Relaxed structures from a DFT study of these cases:
- the sublimation Zn4(C6H10NO2)4(Me)4(s) → Zn4(C6H10NO2)4(Me)4(g) (C6H10NO2 has SMILES O=C([O-])N1CCCCC1); molecular crystal, 2 formula units per primitive cell
- the sublimation 1/4 Zn4(C6H10NO2)4(Me)4(s) → ZnC7H13NO2(g) (C6H10NO2 has SMILES O=C([O-])N1CCCCC1); molecular crystal, 2 formula units per primitive cell
- solid Zn4(C6H10NO2)4(Me)4 (C6H10NO2 has SMILES O=C([O-])N1CCCCC1); molecular crystal, 2 formula units per primitive cell
- gaseous Zn4(C6H10NO2)4(Me)4 (C6H10NO2 has SMILES O=C([O-])N1CCCCC1); 2 formula units per primitive cell
- gaseous ZnC7H13NO2, the monomer of Zn4(C6H10NO2)4(Me)4 (C6H10NO2 has SMILES O=C([O-])N1CCCCC1); 2 formula units per primitive cell

They can include metastable forms, forms that only their symmetry keeps from distorting, and reference structures, such as a clean host or a free molecule. Many lattices were held, and may come from another functional.

The crystal (ZnC7H13NO2), relaxed in rev-vdW-DF2 with the lattice free:
{"group": "P4_2/n", "origin": 2, "cell": {"a": 14.374, "c": 8.628}, "sites": [["C", "8g", 0.0038, 0.8702, 0.8736], ["C", "8g", 0.0186, 0.7201, 0.4515], ["C", "8g", 0.0428, 0.1499, 0.7055], ["C", "8g", 0.0503, 0.9014, 0.3074], ["C", "8g", 0.1128, 0.7692, 0.4666], ["C", "8g", 0.1291, 0.2035, 0.4753], ["C", "8g", 0.1305, 0.8323, 0.3268], ["H", "8g", 0.0021, 0.6788, 0.5546], ["H", "8g", 0.0051, 0.0688, 0.0506], ["H", "8g", 0.0204, 0.6727, 0.3504], ["H", "8g", 0.0246, 0.8956, 0.758], ["H", "8g", 0.0437, 0.193, 0.8118], ["H", "8g", 0.0482, 0.9492, 0.4079], ["H", "8g", 0.0554, 0.56, 0.7033], ["H", "8g", 0.0614, 0.8284, 0.9208], ["H", "8g", 0.1018, 0.3981, 0.7901], ["H", "8g", 0.1134, 0.8108, 0.5745], ["H", "8g", 0.1304, 0.6971, 0.839], ["H", "8g", 0.1361, 0.7888, 0.2211], ["H", "8g", 0.1677, 0.716, 0.4774], ["N", "8g", 0.0559, 0.2119, 0.5724], ["O", "8g", 0.1353, 0.2613, 0.3579], ["O", "8g", 0.1388, 0.3111, 0.0012], ["Zn", "8g", 0.1103, 0.204, 0.1386]]}

A free molecule (28 C, 52 H, 4 N, 8 O and 4 Zn atoms), relaxed in rev-vdW-DF2:
96
pbc="F F F"
H -2.962 -3.852 -0.09
H -2.282 -5.021 -1.261
H -0.759 -2.338 -3.291
H -0.949 -4.107 -3.177
H 0.158 4.477 1.883
H -0.973 5.493 0.94
H -3.16 2.618 0.173
H -2.96 4.369 -0.095
H 1.134 3.835 -2.761
H 2.548 4.634 -2.01
H 3.794 1.455 -0.604
H 4.137 3.201 -0.704
H 1.669 -4.46 0.968
H 0.707 -5.106 2.331
H 0.126 -1.735 3.721
H -0.229 -3.463 3.977
H -4.732 -4.799 -1.647
H -4.569 -3.035 -1.791
H -3.159 -2.071 -3.837
H -2.433 -3.232 -4.971
H -1.311 5.921 3.37
H -1.541 4.183 3.664
H -3.662 2.997 2.568
H -4.758 3.992 1.582
H 2.922 4.436 -4.464
H 2.609 2.687 -4.389
H 4.31 1.169 -3.008
H 5.685 1.967 -2.212
H 3.122 -5.557 2.741
H 3.501 -3.835 2.516
H 2.511 -2.095 4.277
H 1.506 -2.728 5.601
H -3.335 -5.142 -3.67
H -4.666 -4.044 -4.072
H -3.348 6 1.954
H -3.77 5.298 3.525
H 4.932 4.186 -3.03
H 5.074 3.085 -4.411
H 1.751 -5.044 4.745
H 3.363 -4.339 4.958
H -3.217 0.705 -3.459
H -3.515 2.198 -2.544
H -3.985 0.624 -1.854
H 3.241 -1.413 -3.211
H 1.983 -2.608 -3.594
H 1.727 -0.89 -3.991
H -3.412 0.312 3.328
H -2.56 -1.101 3.986
H -1.787 0.503 4.032
H 3.389 0.396 3.343
H 4.092 1.511 2.152
H 4.045 -0.237 1.813
O 0.25 1.886 -2.003
O 1.452 -2.344 0.175
O -2.094 -1.783 0.261
O 0.392 2.241 1.567
C -1.562 -1.904 -0.897
C -0.771 2.282 1.035
C 1.388 1.683 -1.453
C 0.945 -2.061 1.316
N -1.833 -3.015 -1.629
N -1.444 3.461 1.022
N 2.384 2.582 -1.66
N 0.893 -3.028 2.267
O -0.766 -1.008 -1.416
O -1.349 1.24 0.499
O 1.643 0.648 -0.698
O 0.472 -0.88 1.615
C -2.769 -4.033 -1.153
C -1.465 -3.137 -3.04
C -0.9 4.657 1.662
C -2.856 3.557 0.649
C 2.204 3.73 -2.548
C 3.77 2.323 -1.271
C 1.465 -4.354 2.039
C 0.55 -2.743 3.661
C -4.056 -3.995 -1.982
C -2.719 -3.082 -3.917
C -1.699 4.99 2.925
C -3.705 3.866 1.886
C 3.026 3.542 -3.827
C 4.634 2.104 -2.517
C 2.73 -4.537 2.883
C 1.791 -2.889 4.548
C -3.744 -4.132 -3.476
C -3.192 5.118 2.605
C 4.498 3.279 -3.492
C 2.438 -4.265 4.363
C -3.216 1.143 -2.449
C 2.152 -1.579 -3.243
C -2.423 -0.163 3.427
C 3.486 0.599 2.265
Zn -1.462 0.95 -1.604
Zn 1.343 -1.259 -1.491
Zn -1.611 -0.465 1.673
Zn 1.73 0.774 1.421

A free molecule (28 C, 52 H, 4 N, 8 O and 4 Zn atoms), relaxed in rev-vdW-DF2:
96
pbc="F F F"
H -3.156 -1.606 -3.065
H -2.6 -3.024 -4.004
H 0.955 -2.231 -3.438
H -0.148 -3.398 -4.211
H 1.116 3.252 3.327
H 1.583 4.723 2.42
H -0.135 3.594 -0.641
H 0.846 4.914 0.049
H 3.506 -1.036 2.685
H 5.203 -0.489 2.616
H 4.48 2.044 0.045
H 5.789 1.35 1.043
H -3.15 -1.645 1.92
H -3.774 -3.285 2.241
H -1.291 -4.871 0.041
H -2.67 -5.212 1.124
H -3.413 -1.259 -5.565
H -2.314 -0.074 -4.824
H 0.313 -0.48 -5.071
H 0.853 -1.926 -5.952
H -0.249 5.276 4.018
H -1.254 3.976 3.34
H -2.052 4.205 0.803
H -1.531 5.64 -0.108
H 4.141 0.373 4.694
H 2.826 1.103 3.746
H 3.453 3.073 2.05
H 5.155 3.579 1.955
H -5.337 -2.096 0.715
H -4.006 -1.743 -0.41
H -2.805 -3.815 -1.61
H -3.408 -5.448 -1.245
H -1.494 -2.62 -6.353
H -1.287 -0.956 -6.923
H -0.275 6.492 1.855
H -1.945 6.161 2.346
H 5.808 1.873 3.631
H 4.502 2.862 4.306
H -5.095 -4.531 0.321
H -5.272 -3.719 -1.243
H 1.103 1.791 -4.051
H 0.934 3.225 -3.019
H -0.477 2.18 -3.323
H 2.61 -3.996 -2.188
H 3.434 -2.421 -2.337
H 3.806 -3.498 -0.971
H -3.662 2.169 0.673
H -4.247 0.627 1.331
H -3.032 1.569 2.229
H 0.152 -2.116 4.548
H 1.669 -1.223 4.802
H 1.653 -2.689 3.785
O 2.734 0.778 -0.617
O 0.068 -3.103 0.404
O -1.897 -0.543 -1.491
O 0.518 1.278 2.355
C -0.881 -1.073 -2.066
C 0.295 1.964 1.298
C 2.878 0.14 0.486
C -0.962 -2.511 0.875
N -1.086 -1.862 -3.154
N 0.489 3.31 1.337
N 3.906 0.483 1.302
N -2.128 -3.2 0.963
O 0.343 -0.89 -1.656
O -0.117 1.433 0.179
O 2.095 -0.84 0.848
O -0.939 -1.273 1.301
C -2.405 -1.958 -3.782
C 0.018 -2.325 -3.998
C 0.769 3.995 2.6
C 0.033 4.193 0.261
C 4.148 -0.152 2.596
C 4.728 1.665 1.042
C -3.372 -2.614 1.457
C -2.281 -4.52 0.353
C -2.431 -1.143 -5.079
C 0.054 -1.528 -5.305
C -0.484 4.728 3.091
C -1.234 4.939 0.69
C 3.901 0.849 3.729
C 4.494 2.714 2.132
C -4.385 -2.484 0.316
C -3.26 -4.44 -0.822
C -1.302 -1.583 -6.017
C -1.011 5.68 2.012
C 4.734 2.119 3.524
C -4.597 -3.834 -0.38
C 0.611 2.18 -3.146
C 2.996 -3.134 -1.622
C -3.355 1.264 1.22
C 1.083 -1.787 4.06
Zn 1.037 1.082 -1.586
Zn 1.591 -2.27 -0.575
Zn -1.897 0.344 0.293
Zn 0.69 -0.719 2.469

A free molecule (7 C, 13 H, 1 N, 2 O and 1 Zn atoms), relaxed in rev-vdW-DF2:
24
pbc="F F F"
H -3.225 2.532 -3.999
H -4.247 3.03 -2.626
H -4.452 1.409 -3.343
H 1.436 1.621 0.113
H 1.431 1.108 1.824
H -1.181 -1.458 1.086
H -0.2 -0.81 2.43
H 3.465 0.215 0.742
H 2.498 -0.513 -0.559
H 0.831 -2.474 0.06
H 0.736 -2.996 1.756
H 2.4 -1.274 2.423
H 3.081 -2.264 1.122
O -1.98 0.03 -0.478
O -0.577 1.681 -0.997
Zn -2.417 1.483 -1.846
C -0.834 0.612 -0.304
N 0.069 0.123 0.574
C -3.717 2.181 -3.081
C 1.372 0.751 0.777
C -0.187 -1.084 1.356
C 2.495 -0.256 0.515
C 0.907 -2.123 1.105
C 2.296 -1.525 1.35

A free molecule (7 C, 13 H, 1 N, 2 O and 1 Zn atoms), relaxed in rev-vdW-DF2:
24
pbc="F F F"
H 2.628 3.463 3.91
H 0.939 4.031 3.963
H 2.046 4.627 2.691
H 1.481 0.119 -1.577
H 1.354 -1.656 -1.421
H -1.093 -1.265 1.378
H -0.252 -2.52 0.424
H 0.084 -0.95 -3.42
H -0.827 0.241 -2.466
H -2.464 -0.639 -0.586
H -2.6 -2.393 -0.337
H -0.913 -2.817 -2.115
H -2.214 -1.812 -2.776
O 0.098 0.619 1.942
O 1.478 1.361 0.357
Zn 1.247 2.289 2.158
C 0.606 0.484 0.754
N 0.236 -0.538 -0.047
C 1.765 3.753 3.294
C 0.784 -0.706 -1.39
C -0.75 -1.532 0.372
C -0.344 -0.751 -2.423
C -1.905 -1.59 -0.631
C -1.382 -1.816 -2.054
